Relaxed structures from a DFT study of these cases:
- a 2-atom Mo cluster on bare β-Si3N4(0001)
- a single Mo adatom on bare β-Si3N4(0001)
- a 3-atom Mo cluster on bare β-Si3N4(0001)
- a 4-atom Mo cluster on bare β-Si3N4(0001)
- a 5-atom Mo cluster on bare β-Si3N4(0001)
- a 6-atom Mo cluster on bare β-Si3N4(0001)

They can include metastable forms and reference structures, such as a clean host or a free molecule. Learned potentials proposed many of the starting structures, and made any amorphous part.

A slab (H18Mo3N60Si45, net moment 2 μB), relaxed in PBEsol with the first 60 atoms held:
126
Lattice="13.1581 0 0 -6.5791 11.3953 0 0 0 25.8" pbc="T T F"
H 10.907 0.976 2
H 6.859 1.36 2
H 1.971 1.461 2
H 4.328 4.775 2
H 0.28 5.159 2
H 8.55 5.26 2
H -2.251 8.573 2
H 6.859 8.957 2
H 1.971 9.058 2
H 4.547 1.866 2.36
H -0.658 2.726 2.36
H 9.269 3.005 2.36
H -2.032 5.664 2.36
H 5.922 6.525 2.36
H 2.69 6.803 2.36
H 4.547 9.463 2.36
H -0.657 10.323 2.36
H -3.889 10.601 2.36
N 8.772 0 3.197
Si 10.487 0.212 3.197
Si 7.731 1.379 3.197
Si 1.52 2.207 3.197
N -0.204 2.392 3.197
N 4.609 2.426 3.197
N 8.752 2.779 3.197
N 2.193 3.798 3.197
Si 3.908 4.011 3.197
Si 1.152 5.177 3.197
Si 8.099 6.006 3.197
N -1.97 6.225 3.197
N 6.376 6.19 3.197
N 2.173 6.577 3.197
N -4.386 7.597 3.197
Si -2.672 7.809 3.197
Si 7.731 8.975 3.197
Si 1.52 9.804 3.197
N -0.204 9.989 3.197
N 4.609 10.023 3.197
N -4.406 10.375 3.197
N 4.386 0 4.649
N 10.985 1.02 4.649
N 1.97 1.372 4.649
N 6.782 1.406 4.649
Si 5.059 1.591 4.649
Si -1.152 2.42 4.649
Si 9.251 3.586 4.649
N -2.193 3.798 4.649
N 4.406 4.818 4.649
N 0.203 5.205 4.649
N 8.549 5.171 4.649
Si -1.52 5.39 4.649
Si 5.427 6.218 4.649
Si 2.672 7.384 4.649
N 4.386 7.597 4.649
N -2.173 8.617 4.649
N 1.97 8.969 4.649
N 6.782 9.003 4.649
Si 5.059 9.188 4.649
Si -1.152 10.017 4.649
Si -3.908 11.183 4.649
Si 10.492 0.2 6.079
Si 7.735 1.394 6.11
Si 1.508 2.211 6.078
N -0.221 2.345 6.115
N 4.619 2.413 6.103
N 8.754 2.798 6.103
N 2.192 3.81 6.137
Si 3.923 4.001 6.117
Si 1.165 5.209 6.084
Si 8.082 6.002 6.115
N -1.917 6.212 6.126
N 6.358 6.183 6.104
N 2.158 6.629 6.126
N -4.378 7.597 6.136
Si -2.652 7.781 6.082
Si 7.737 8.987 6.08
Si 1.486 9.799 6.084
N -0.239 9.95 6.124
N 4.658 10.03 6.115
N -4.44 10.415 6.114
N 2.188 11.387 6.136
Si 5.055 1.528 7.549
N 10.869 1.07 7.553
N 2.07 1.446 7.55
N 6.785 1.362 7.555
Si -1.139 2.398 7.643
Si 9.296 3.62 7.551
N -2.159 3.797 7.597
N 4.379 4.818 7.577
N 0.252 5.14 7.573
N 8.582 5.205 7.57
Si 5.386 6.242 7.562
N 4.37 7.624 7.594
N -2.246 8.605 7.568
N 6.795 8.892 7.555
N 1.996 9.04 7.573
Si 5.067 9.208 7.644
Si -3.935 11.182 7.641
N -2.216 11.359 7.586
Si -1.482 5.386 7.656
Si 2.655 7.416 7.657
Si -1.173 9.985 7.651
Si 1.38 2.408 8.773
Si 1.428 5.239 8.808
Si -2.737 7.548 8.811
Si -5.179 9.001 8.775
Si 1.321 10.002 8.811
Si 3.785 11.389 8.773
N -0.21 2.382 9.05
N 4.664 2.388 8.981
N 8.727 2.815 8.96
N 6.364 6.198 8.974
N 4.598 10.023 9.046
Si 7.612 1.485 9.093
Si 4.051 4.012 9.114
Si 8.075 5.894 9.118
N -1.957 6.161 9.082
N 2.219 6.618 9.08
N -0.27 10.008 9.08
N -4.413 10.394 9.052
N 8.72 0.049 9.299
N 2.252 3.799 9.296
N 8.768 7.562 9.298
Mo 7.954 3.683 10.538
Mo 6.053 5.028 10.53
Mo 5.758 2.685 10.609

A slab (H18Mo3N60Si45, net moment 2 μB), relaxed in rev-vdW-DF2 with the first 60 atoms held:
126
Lattice="13.1581 0 0 -6.5791 11.3953 0 0 0 25.8" pbc="T T F"
H 10.907 0.976 2
H 6.859 1.36 2
H 1.971 1.461 2
H 4.328 4.775 2
H 0.28 5.159 2
H 8.55 5.26 2
H -2.251 8.573 2
H 6.859 8.957 2
H 1.971 9.058 2
H 4.547 1.866 2.36
H -0.658 2.726 2.36
H 9.269 3.005 2.36
H -2.032 5.664 2.36
H 5.922 6.525 2.36
H 2.69 6.803 2.36
H 4.547 9.463 2.36
H -0.657 10.323 2.36
H -3.889 10.601 2.36
N 8.772 0 3.197
Si 10.487 0.212 3.197
Si 7.731 1.379 3.197
Si 1.52 2.207 3.197
N -0.204 2.392 3.197
N 4.609 2.426 3.197
N 8.752 2.779 3.197
N 2.193 3.798 3.197
Si 3.908 4.011 3.197
Si 1.152 5.177 3.197
Si 8.099 6.006 3.197
N -1.97 6.225 3.197
N 6.376 6.19 3.197
N 2.173 6.577 3.197
N -4.386 7.597 3.197
Si -2.672 7.809 3.197
Si 7.731 8.975 3.197
Si 1.52 9.804 3.197
N -0.204 9.989 3.197
N 4.609 10.023 3.197
N -4.406 10.375 3.197
N 4.386 0 4.649
N 10.985 1.02 4.649
N 1.97 1.372 4.649
N 6.782 1.406 4.649
Si 5.059 1.591 4.649
Si -1.152 2.42 4.649
Si 9.251 3.586 4.649
N -2.193 3.798 4.649
N 4.406 4.818 4.649
N 0.203 5.205 4.649
N 8.549 5.171 4.649
Si -1.52 5.39 4.649
Si 5.427 6.218 4.649
Si 2.672 7.384 4.649
N 4.386 7.597 4.649
N -2.173 8.617 4.649
N 1.97 8.969 4.649
N 6.782 9.003 4.649
Si 5.059 9.188 4.649
Si -1.152 10.017 4.649
Si -3.908 11.183 4.649
Si 10.493 0.198 6.085
Si 7.734 1.396 6.116
Si 1.506 2.211 6.084
N -0.225 2.345 6.123
N 4.622 2.411 6.11
N 8.753 2.801 6.109
N 2.193 3.81 6.137
Si 3.925 4 6.122
Si 1.165 5.21 6.09
Si 8.081 6 6.121
N -1.917 6.21 6.132
N 6.355 6.181 6.111
N 2.159 6.629 6.131
N -4.378 7.596 6.136
Si -2.651 7.781 6.088
Si 7.738 8.989 6.086
Si 1.485 9.799 6.089
N -0.24 9.95 6.13
N 4.659 10.028 6.122
N -4.438 10.417 6.121
N 2.187 11.388 6.136
N 10.87 1.061 7.566
N 6.79 1.366 7.569
N 2.062 1.45 7.564
Si 5.059 1.532 7.564
Si 9.29 3.62 7.565
N -2.162 3.796 7.607
N 4.38 4.813 7.589
N 0.254 5.143 7.583
N 8.575 5.207 7.584
Si 5.387 6.237 7.575
N 4.371 7.623 7.602
N -2.246 8.602 7.578
N 6.803 8.896 7.568
N 1.993 9.041 7.583
N -2.214 11.362 7.596
Si -1.145 2.393 7.654
Si -1.479 5.386 7.665
Si 2.654 7.419 7.665
Si 5.075 9.206 7.655
Si -1.175 9.982 7.66
Si -3.936 11.189 7.652
Si 1.376 2.393 8.809
Si 1.409 5.247 8.841
Si -2.722 7.561 8.845
Si -5.19 9.013 8.811
Si 1.324 9.981 8.845
Si 3.802 11.392 8.809
N 4.662 2.388 9.003
N 8.73 2.813 8.981
N 6.359 6.2 8.995
Si 7.617 1.478 9.114
N -0.218 2.379 9.068
Si 4.046 4.012 9.132
Si 8.073 5.9 9.138
N -1.954 6.161 9.096
N 2.217 6.622 9.094
N -0.272 10.005 9.094
N 4.608 10.016 9.065
N -4.411 10.404 9.071
N 8.726 0.038 9.313
N 2.242 3.801 9.309
N 8.772 7.571 9.312
Mo 5.765 2.67 10.646
Mo 7.968 3.694 10.573
Mo 6.04 5.035 10.572

A slab (H18Mo3N60Si45), relaxed in PBEsol with the first 60 atoms held:
126
Lattice="13.1581 0 0 -6.5791 11.3953 0 0 0 25.8" pbc="T T F"
H 10.907 0.976 2
H 6.859 1.36 2
H 1.971 1.461 2
H 4.328 4.775 2
H 0.28 5.159 2
H 8.55 5.26 2
H -2.251 8.573 2
H 6.859 8.957 2
H 1.971 9.058 2
H 4.547 1.866 2.36
H -0.658 2.726 2.36
H 9.269 3.005 2.36
H -2.032 5.664 2.36
H 5.922 6.525 2.36
H 2.69 6.803 2.36
H 4.547 9.463 2.36
H -0.657 10.323 2.36
H -3.889 10.601 2.36
N 8.772 0 3.197
Si 10.487 0.212 3.197
Si 7.731 1.379 3.197
Si 1.52 2.207 3.197
N -0.204 2.392 3.197
N 4.609 2.426 3.197
N 8.752 2.779 3.197
N 2.193 3.798 3.197
Si 3.908 4.011 3.197
Si 1.152 5.177 3.197
Si 8.099 6.006 3.197
N -1.97 6.225 3.197
N 6.376 6.19 3.197
N 2.173 6.577 3.197
N -4.386 7.597 3.197
Si -2.672 7.809 3.197
Si 7.731 8.975 3.197
Si 1.52 9.804 3.197
N -0.204 9.989 3.197
N 4.609 10.023 3.197
N -4.406 10.375 3.197
N 4.386 0 4.649
N 10.985 1.02 4.649
N 1.97 1.372 4.649
N 6.782 1.406 4.649
Si 5.059 1.591 4.649
Si -1.152 2.42 4.649
Si 9.251 3.586 4.649
N -2.193 3.798 4.649
N 4.406 4.818 4.649
N 0.203 5.205 4.649
N 8.549 5.171 4.649
Si -1.52 5.39 4.649
Si 5.427 6.218 4.649
Si 2.672 7.384 4.649
N 4.386 7.597 4.649
N -2.173 8.617 4.649
N 1.97 8.969 4.649
N 6.782 9.003 4.649
Si 5.059 9.188 4.649
Si -1.152 10.017 4.649
Si -3.908 11.183 4.649
N 8.771 0.016 6.15
Si 10.5 0.193 6.087
Si 7.744 1.414 6.083
Si 1.501 2.168 6.138
N -0.22 2.399 6.098
N 4.657 2.418 6.119
N 8.751 2.82 6.123
Si 3.922 3.985 6.083
Si 1.162 5.169 6.082
Si 8.059 5.998 6.087
N -1.937 6.233 6.109
N 6.334 6.165 6.128
N 2.146 6.605 6.114
Si -2.682 7.8 6.078
Si 7.726 9.02 6.123
Si 1.509 9.81 6.079
N -0.214 9.943 6.111
N 4.614 10.004 6.109
N -4.378 10.384 6.103
N 2.202 3.77 6.156
N 8.739 7.597 6.164
N 10.992 1.018 7.531
N -2.27 8.653 7.538
N 4.452 0.005 7.566
N 1.922 1.307 7.606
N 6.819 1.364 7.565
Si 5.086 1.599 7.642
Si -1.167 2.503 7.576
Si 9.249 3.608 7.646
N -2.204 3.851 7.602
N 4.318 4.817 7.566
N 0.215 5.079 7.551
N 8.565 5.211 7.564
Si -1.504 5.435 7.643
Si 2.643 7.385 7.641
N 4.368 7.574 7.609
N 2.068 9.048 7.553
Si 5.019 9.154 7.609
N 6.791 9.157 7.612
Si -1.139 9.986 7.632
Si -3.817 11.164 7.582
Si 5.399 6.187 7.655
Mo 12.844 0.165 8.804
Si 7.954 1.448 8.821
Si 3.803 3.76 8.805
Si 1.384 5.227 8.784
Si 7.909 6.171 8.81
Si -2.765 7.599 8.787
Si 1.35 9.966 8.791
N -0.219 2.21 8.961
N 4.651 10.072 9.012
N -4.183 10.243 8.998
Si 10.485 0.233 9.076
N 4.596 2.374 9.059
N 8.856 2.764 9.063
N -1.927 6.245 9.051
N 6.317 6.211 9.067
N 2.132 6.631 9.053
N -0.237 9.96 9.057
Si 7.698 9.052 9.187
Si 1.48 2.08 9.263
N 2.161 3.792 9.303
N 8.751 7.577 9.295
N 2.171 11.393 9.34
Mo -4.844 11.345 10.478
Mo 6.331 10.305 10.751

A slab (H18Mo3N60Si45), relaxed in rev-vdW-DF2 with the first 60 atoms held:
126
Lattice="13.1581 0 0 -6.5791 11.3953 0 0 0 25.8" pbc="T T F"
H 10.907 0.976 2
H 6.859 1.36 2
H 1.971 1.461 2
H 4.328 4.775 2
H 0.28 5.159 2
H 8.55 5.26 2
H -2.251 8.573 2
H 6.859 8.957 2
H 1.971 9.058 2
H 4.547 1.866 2.36
H -0.658 2.726 2.36
H 9.269 3.005 2.36
H -2.032 5.664 2.36
H 5.922 6.525 2.36
H 2.69 6.803 2.36
H 4.547 9.463 2.36
H -0.657 10.323 2.36
H -3.889 10.601 2.36
N 8.772 0 3.197
Si 10.487 0.212 3.197
Si 7.731 1.379 3.197
Si 1.52 2.207 3.197
N -0.204 2.392 3.197
N 4.609 2.426 3.197
N 8.752 2.779 3.197
N 2.193 3.798 3.197
Si 3.908 4.011 3.197
Si 1.152 5.177 3.197
Si 8.099 6.006 3.197
N -1.97 6.225 3.197
N 6.376 6.19 3.197
N 2.173 6.577 3.197
N -4.386 7.597 3.197
Si -2.672 7.809 3.197
Si 7.731 8.975 3.197
Si 1.52 9.804 3.197
N -0.204 9.989 3.197
N 4.609 10.023 3.197
N -4.406 10.375 3.197
N 4.386 0 4.649
N 10.985 1.02 4.649
N 1.97 1.372 4.649
N 6.782 1.406 4.649
Si 5.059 1.591 4.649
Si -1.152 2.42 4.649
Si 9.251 3.586 4.649
N -2.193 3.798 4.649
N 4.406 4.818 4.649
N 0.203 5.205 4.649
N 8.549 5.171 4.649
Si -1.52 5.39 4.649
Si 5.427 6.218 4.649
Si 2.672 7.384 4.649
N 4.386 7.597 4.649
N -2.173 8.617 4.649
N 1.97 8.969 4.649
N 6.782 9.003 4.649
Si 5.059 9.188 4.649
Si -1.152 10.017 4.649
Si -3.908 11.183 4.649
N 8.773 0.015 6.147
Si 10.502 0.193 6.094
Si 7.745 1.414 6.088
Si 1.499 2.166 6.146
N -0.224 2.395 6.106
N 4.658 2.417 6.125
N 8.752 2.821 6.128
Si 3.923 3.984 6.089
Si 1.163 5.17 6.088
Si 8.058 5.999 6.092
N -1.934 6.231 6.116
N 6.333 6.166 6.133
N 2.146 6.609 6.121
Si -2.679 7.798 6.085
Si 7.725 9.021 6.129
Si 1.508 9.81 6.085
N -0.217 9.942 6.117
N 4.619 10.003 6.113
N -4.379 10.388 6.109
N 2.202 3.769 6.157
N 8.739 7.598 6.163
N 10.986 1.016 7.548
N 4.452 0.005 7.574
N 1.919 1.31 7.622
N 6.824 1.366 7.575
Si -1.169 2.498 7.591
N -2.204 3.85 7.612
N 4.322 4.813 7.576
N 0.223 5.084 7.564
N 8.561 5.215 7.574
N 4.365 7.573 7.613
N -2.267 8.644 7.551
N 2.058 9.053 7.566
Si 5.019 9.152 7.617
N 6.793 9.152 7.628
Si -1.142 9.982 7.643
Si -3.818 11.167 7.592
Si 5.092 1.599 7.651
Si 9.245 3.613 7.657
Si -1.496 5.433 7.655
Si 5.398 6.185 7.664
Si 2.638 7.393 7.652
Mo 12.85 0.154 8.835
Si 3.823 3.772 8.84
Si 1.374 5.241 8.819
Si 7.911 6.153 8.844
Si -2.747 7.602 8.822
Si 1.347 9.954 8.827
Si 7.936 1.461 8.856
N -0.22 2.217 8.981
N 4.636 10.061 9.021
N -4.182 10.244 9.01
Si 10.482 0.226 9.099
N 4.606 2.375 9.074
N 8.844 2.777 9.08
N -1.916 6.239 9.07
N 6.315 6.216 9.082
N 2.133 6.643 9.072
N -0.245 9.959 9.075
Si 7.707 9.045 9.206
Si 1.48 2.096 9.29
N 2.171 3.805 9.319
N 8.758 7.567 9.31
N 8.741 0.002 9.354
Mo -4.815 11.354 10.518
Mo 6.356 10.308 10.808

A slab (H18Mo4N60Si45), relaxed in r2SCAN+rVV10 with the first 60 atoms held:
127
Lattice="13.1581 0 0 -6.5791 11.3953 0 0 0 25.8" pbc="T T F"
H 10.907 0.976 2
H 6.859 1.36 2
H 1.971 1.461 2
H 4.328 4.775 2
H 0.28 5.159 2
H 8.55 5.26 2
H -2.251 8.573 2
H 6.859 8.957 2
H 1.971 9.058 2
H 4.547 1.866 2.36
H -0.658 2.726 2.36
H 9.269 3.005 2.36
H -2.032 5.664 2.36
H 5.922 6.525 2.36
H 2.69 6.803 2.36
H 4.547 9.463 2.36
H -0.657 10.323 2.36
H -3.889 10.601 2.36
N 8.772 0 3.197
Si 10.487 0.212 3.197
Si 7.731 1.379 3.197
Si 1.52 2.207 3.197
N -0.204 2.392 3.197
N 4.609 2.426 3.197
N 8.752 2.779 3.197
N 2.193 3.798 3.197
Si 3.908 4.011 3.197
Si 1.152 5.177 3.197
Si 8.099 6.006 3.197
N -1.97 6.225 3.197
N 6.376 6.19 3.197
N 2.173 6.577 3.197
N -4.386 7.597 3.197
Si -2.672 7.809 3.197
Si 7.731 8.975 3.197
Si 1.52 9.804 3.197
N -0.204 9.989 3.197
N 4.609 10.023 3.197
N -4.406 10.375 3.197
N 4.386 0 4.649
N 10.985 1.02 4.649
N 1.97 1.372 4.649
N 6.782 1.406 4.649
Si 5.059 1.591 4.649
Si -1.152 2.42 4.649
Si 9.251 3.586 4.649
N -2.193 3.798 4.649
N 4.406 4.818 4.649
N 0.203 5.205 4.649
N 8.549 5.171 4.649
Si -1.52 5.39 4.649
Si 5.427 6.218 4.649
Si 2.672 7.384 4.649
N 4.386 7.597 4.649
N -2.173 8.617 4.649
N 1.97 8.969 4.649
N 6.782 9.003 4.649
Si 5.059 9.188 4.649
Si -1.152 10.017 4.649
Si -3.908 11.183 4.649
N 6.394 6.174 6.046
Si 10.485 0.204 6.101
Si 7.745 1.399 6.066
Si 1.511 2.225 6.09
N -0.222 2.391 6.111
N 4.656 2.401 6.123
N 8.743 2.82 6.134
N 2.185 3.817 6.096
Si 3.911 3.965 6.083
Si 1.155 5.195 6.086
Si 8.125 6.021 6.102
N -1.898 6.221 6.131
N 2.139 6.629 6.12
N -4.355 7.606 6.102
Si -2.639 7.797 6.086
Si 7.755 8.985 6.092
Si 1.48 9.811 6.067
N -0.243 9.957 6.124
N 4.609 10.013 6.087
N -4.423 10.418 6.125
N 2.188 11.394 6.11
Si 5.419 6.147 7.435
N 6.813 1.239 7.516
N 2.126 1.496 7.513
N 4.327 4.833 7.485
N 6.767 8.873 7.481
N 2.047 9.04 7.54
Si 5.082 9.154 7.512
N 10.923 1.027 7.554
Si -1.182 2.413 7.59
N 0.273 5.169 7.62
N 8.593 5.272 7.567
Si 2.644 7.417 7.605
N 4.386 7.556 7.632
N -2.281 8.679 7.56
Si -3.964 11.234 7.621
N 4.348 0.003 7.736
Si 5.092 1.592 7.655
Si 9.209 3.663 7.651
N 10.958 3.804 7.685
Si -1.5 5.412 7.687
Si -1.163 10.021 7.67
Si 7.947 1.4 8.769
Si 1.496 5.225 8.812
Si -2.82 7.618 8.777
Si 1.415 10.031 8.774
N -0.137 2.198 8.93
N 6.344 6.13 8.877
N 4.625 9.965 8.941
Si 1.577 2.227 9.009
N 4.976 2.596 9.016
N 8.448 2.931 9.027
N -1.99 6.266 9.038
N -0.168 10.012 9.032
N -4.912 10.57 8.962
Si 10.737 0.208 9.103
Si 4.092 4.044 9.076
Si 8.088 5.991 9.143
N 2.335 6.615 9.086
Si 7.513 8.978 9.077
N 8.714 7.682 9.249
N 8.872 0.041 9.265
N 2.299 3.808 9.275
Mo 6.502 4.172 9.699
Mo 0.224 0.361 9.759
Mo 4.743 6.985 9.931
Mo 5.374 8.936 10.54

A slab (H18Mo4N60Si45), relaxed in r2SCAN+rVV10 with the first 60 atoms held:
127
Lattice="13.1581 0 0 -6.5791 11.3953 0 0 0 25.8" pbc="T T F"
H 10.907 0.976 2
H 6.859 1.36 2
H 1.971 1.461 2
H 4.328 4.775 2
H 0.28 5.159 2
H 8.55 5.26 2
H -2.251 8.573 2
H 6.859 8.957 2
H 1.971 9.058 2
H 4.547 1.866 2.36
H -0.658 2.726 2.36
H 9.269 3.005 2.36
H -2.032 5.664 2.36
H 5.922 6.525 2.36
H 2.69 6.803 2.36
H 4.547 9.463 2.36
H -0.657 10.323 2.36
H -3.889 10.601 2.36
N 8.772 0 3.197
Si 10.487 0.212 3.197
Si 7.731 1.379 3.197
Si 1.52 2.207 3.197
N -0.204 2.392 3.197
N 4.609 2.426 3.197
N 8.752 2.779 3.197
N 2.193 3.798 3.197
Si 3.908 4.011 3.197
Si 1.152 5.177 3.197
Si 8.099 6.006 3.197
N -1.97 6.225 3.197
N 6.376 6.19 3.197
N 2.173 6.577 3.197
N -4.386 7.597 3.197
Si -2.672 7.809 3.197
Si 7.731 8.975 3.197
Si 1.52 9.804 3.197
N -0.204 9.989 3.197
N 4.609 10.023 3.197
N -4.406 10.375 3.197
N 4.386 0 4.649
N 10.985 1.02 4.649
N 1.97 1.372 4.649
N 6.782 1.406 4.649
Si 5.059 1.591 4.649
Si -1.152 2.42 4.649
Si 9.251 3.586 4.649
N -2.193 3.798 4.649
N 4.406 4.818 4.649
N 0.203 5.205 4.649
N 8.549 5.171 4.649
Si -1.52 5.39 4.649
Si 5.427 6.218 4.649
Si 2.672 7.384 4.649
N 4.386 7.597 4.649
N -2.173 8.617 4.649
N 1.97 8.969 4.649
N 6.782 9.003 4.649
Si 5.059 9.188 4.649
Si -1.152 10.017 4.649
Si -3.908 11.183 4.649
Si 10.481 0.199 6.072
Si 7.736 1.406 6.112
Si 1.511 2.219 6.073
N -0.216 2.352 6.106
N 4.602 2.403 6.086
N 8.774 2.785 6.085
N 2.2 3.822 6.139
Si 3.929 3.994 6.114
Si 1.168 5.215 6.079
Si 8.073 5.996 6.114
N -1.929 6.204 6.12
N 6.358 6.206 6.086
N 2.172 6.623 6.12
N -4.37 7.579 6.139
Si -2.648 7.777 6.079
Si 7.745 8.978 6.073
Si 1.479 9.799 6.079
N -0.242 9.964 6.12
N 4.65 10.031 6.106
N -4.433 10.406 6.106
N 2.169 11.39 6.139
N 10.871 1.059 7.538
N 2.059 1.45 7.54
Si 5.021 1.532 7.55
Si 9.323 3.584 7.549
N 6.806 8.886 7.54
N 6.779 1.52 7.576
Si -1.143 2.383 7.628
N -2.15 3.791 7.591
N 4.506 4.765 7.578
N 8.452 5.109 7.575
N 0.249 5.15 7.558
Si -1.478 5.381 7.643
Si 5.395 6.281 7.55
Si 2.658 7.425 7.645
N 4.372 7.637 7.595
N -2.243 8.604 7.559
N 1.995 9.037 7.56
Si 5.086 9.215 7.63
Si -1.18 9.985 7.644
Si -3.943 11.192 7.629
N -2.22 11.363 7.593
Mo 6.578 3.789 8.31
Si 1.359 2.392 8.769
Si 1.405 5.233 8.803
Si -2.748 7.559 8.804
Si -5.186 9.017 8.769
Si 1.343 10 8.804
Si 3.825 11.38 8.77
N 4.728 2.511 8.896
N 8.626 2.847 8.899
N 6.394 6.044 8.892
N -0.224 2.34 9.025
N -1.982 6.168 9.036
N 2.226 6.592 9.035
N -0.244 10.027 9.036
N 4.658 10.033 9.025
N -4.437 10.412 9.025
Si 7.64 1.464 9.24
Si 8.084 5.885 9.248
N 8.768 0.02 9.268
N 2.204 3.791 9.265
Si 4.016 4.058 9.251
N 8.762 7.584 9.265
Mo 5.891 2.619 10.654
Mo 7.965 3.835 10.664
Mo 5.912 5.002 10.659

A slab (H18Mo4N60Si45, net moment 2 μB), relaxed in PBEsol with the first 60 atoms held:
127
Lattice="13.1581 0 0 -6.5791 11.3953 0 0 0 25.8" pbc="T T F"
H 10.907 0.976 2
H 6.859 1.36 2
H 1.971 1.461 2
H 4.328 4.775 2
H 0.28 5.159 2
H 8.55 5.26 2
H -2.251 8.573 2
H 6.859 8.957 2
H 1.971 9.058 2
H 4.547 1.866 2.36
H -0.658 2.726 2.36
H 9.269 3.005 2.36
H -2.032 5.664 2.36
H 5.922 6.525 2.36
H 2.69 6.803 2.36
H 4.547 9.463 2.36
H -0.657 10.323 2.36
H -3.889 10.601 2.36
N 8.772 0 3.197
Si 10.487 0.212 3.197
Si 7.731 1.379 3.197
Si 1.52 2.207 3.197
N -0.204 2.392 3.197
N 4.609 2.426 3.197
N 8.752 2.779 3.197
N 2.193 3.798 3.197
Si 3.908 4.011 3.197
Si 1.152 5.177 3.197
Si 8.099 6.006 3.197
N -1.97 6.225 3.197
N 6.376 6.19 3.197
N 2.173 6.577 3.197
N -4.386 7.597 3.197
Si -2.672 7.809 3.197
Si 7.731 8.975 3.197
Si 1.52 9.804 3.197
N -0.204 9.989 3.197
N 4.609 10.023 3.197
N -4.406 10.375 3.197
N 4.386 0 4.649
N 10.985 1.02 4.649
N 1.97 1.372 4.649
N 6.782 1.406 4.649
Si 5.059 1.591 4.649
Si -1.152 2.42 4.649
Si 9.251 3.586 4.649
N -2.193 3.798 4.649
N 4.406 4.818 4.649
N 0.203 5.205 4.649
N 8.549 5.171 4.649
Si -1.52 5.39 4.649
Si 5.427 6.218 4.649
Si 2.672 7.384 4.649
N 4.386 7.597 4.649
N -2.173 8.617 4.649
N 1.97 8.969 4.649
N 6.782 9.003 4.649
Si 5.059 9.188 4.649
Si -1.152 10.017 4.649
Si -3.908 11.183 4.649
N 6.407 6.173 6.043
Si 10.477 0.216 6.113
Si 7.738 1.396 6.075
Si 1.513 2.218 6.106
N -0.222 2.394 6.119
N 4.658 2.4 6.131
N 8.737 2.821 6.139
N 2.181 3.817 6.105
Si 3.906 3.961 6.086
Si 1.145 5.191 6.098
Si 8.142 6.026 6.102
N -1.891 6.224 6.14
N 2.138 6.627 6.124
N -4.345 7.613 6.114
Si -2.626 7.806 6.099
Si 7.756 8.987 6.098
Si 1.478 9.808 6.075
N -0.247 9.956 6.133
N 4.603 10.013 6.088
N -4.423 10.42 6.133
N 2.181 11.39 6.116
Si 5.447 6.115 7.439
N 6.804 1.224 7.525
N 2.141 1.498 7.53
N 4.325 4.829 7.49
N 6.76 8.849 7.484
N 2.057 9.037 7.547
Si 5.08 9.152 7.507
N 10.891 1.049 7.561
Si -1.174 2.409 7.61
N 0.27 5.184 7.644
N 8.609 5.279 7.566
Si 2.632 7.41 7.609
N -2.276 8.698 7.576
Si -3.975 11.23 7.642
Si 5.087 1.605 7.675
Si 9.209 3.656 7.654
N 10.955 3.804 7.701
Si -1.513 5.417 7.704
N 4.393 7.537 7.675
Si -1.145 10.041 7.692
N 4.343 0.011 7.778
Si 7.947 1.389 8.786
Si 1.52 5.197 8.822
Si -2.845 7.633 8.783
Si 1.454 10.058 8.791
N 6.351 6.097 8.908
N 4.583 9.936 8.94
N -0.148 2.172 8.96
N 5.039 2.644 9.035
N 8.382 2.964 9.032
N -4.963 10.568 8.974
Si 10.832 0.236 9.137
Si 1.578 2.174 9.066
Si 4.1 4.078 9.108
Si 8.125 5.983 9.146
N -2.035 6.26 9.063
N 2.374 6.601 9.106
Si 7.453 8.965 9.11
N -0.139 10.039 9.054
N 8.914 0.064 9.298
N 2.315 3.782 9.3
N 8.69 7.692 9.287
Mo 6.56 4.155 9.689
Mo 0.215 0.331 9.775
Mo 4.645 6.941 9.77
Mo 5.244 8.896 10.477
